Relaxed point defects in La3Ag3LiMg2As6 (P31m)

Each is one defect in a periodic cell, named by the atoms that it adds and removes. Nearby atoms may have rearranged, and its site needn't be the most stable one. Unless it was free, the lattice is the bulk crystal's, which may come from another functional.

One Mg vacancy (Ag12As24La12Li4Mg7), relaxed in r2SCAN:
59
Lattice="-11.3741 -6.5668 -7.1166 7.5827 13.1337 0 0 -13.1337 -7.1166" pbc="T T T"
La -10.125 -17.508 -14.202
As -7.583 -13.156 -12.53
As -3.797 -6.548 -12.508
Ag -5.084 -13.141 -11.688
Ag -8.837 -10.976 -11.681
Ag -5.029 -8.729 -11.667
Ag -1.286 -6.561 -11.684
Ag -8.888 -15.286 -11.613
Ag -4.993 -4.337 -11.592
Li -7.568 -13.151 -9.893
Mg -3.786 -10.948 -9.882
Mg -7.59 -8.759 -9.868
Li -3.807 -6.571 -9.878
Mg 0.013 -4.366 -9.878
As -5.023 -13.134 -8.926
As -8.862 -10.924 -8.931
As -1.27 -10.921 -8.926
As -5.063 -8.783 -8.92
As -8.851 -6.573 -8.918
As -1.239 -6.571 -8.933
As -5.101 -4.429 -8.913
As 2.53 -4.369 -8.928
As -1.201 -2.205 -8.924
As -5.075 0.06 -8.923
La -2.554 -4.369 -7.187
La -6.297 -2.171 -7.185
La -2.529 -0.04 -7.199
La -2.519 -8.733 -7.089
La -6.305 -6.573 -7.1
La 1.279 -6.58 -7.098
La 5.041 -4.391 -7.112
La 1.261 -2.181 -7.113
La 5.086 0.018 -7.098
La 1.254 2.157 -7.112
La -2.553 4.398 -7.107
As 0.004 -8.747 -5.354
As -3.769 -6.552 -5.411
As -7.578 -4.353 -5.418
As -0.018 -4.39 -5.423
As -3.79 -2.188 -5.429
As 3.794 -2.182 -5.403
As -0.011 -0.004 -5.424
As -3.788 2.181 -5.424
As 3.803 2.191 -5.407
As -0.004 4.369 -5.414
Ag -5.038 -4.401 -4.573
Ag -1.253 -2.169 -4.572
Ag 2.49 0.012 -4.551
Ag -1.259 2.147 -4.572
Ag 2.545 4.408 -4.567
Ag -1.27 -6.618 -4.497
Mg -0.026 -4.371 -2.765
Mg -3.787 -2.188 -2.776
Li -0.01 0.004 -2.779
Mg 3.796 2.17 -2.75
Mg 0.002 4.379 -2.758
Li 3.799 6.577 -2.774
As -1.279 -2.184 -1.807
As 2.514 4.357 -1.816
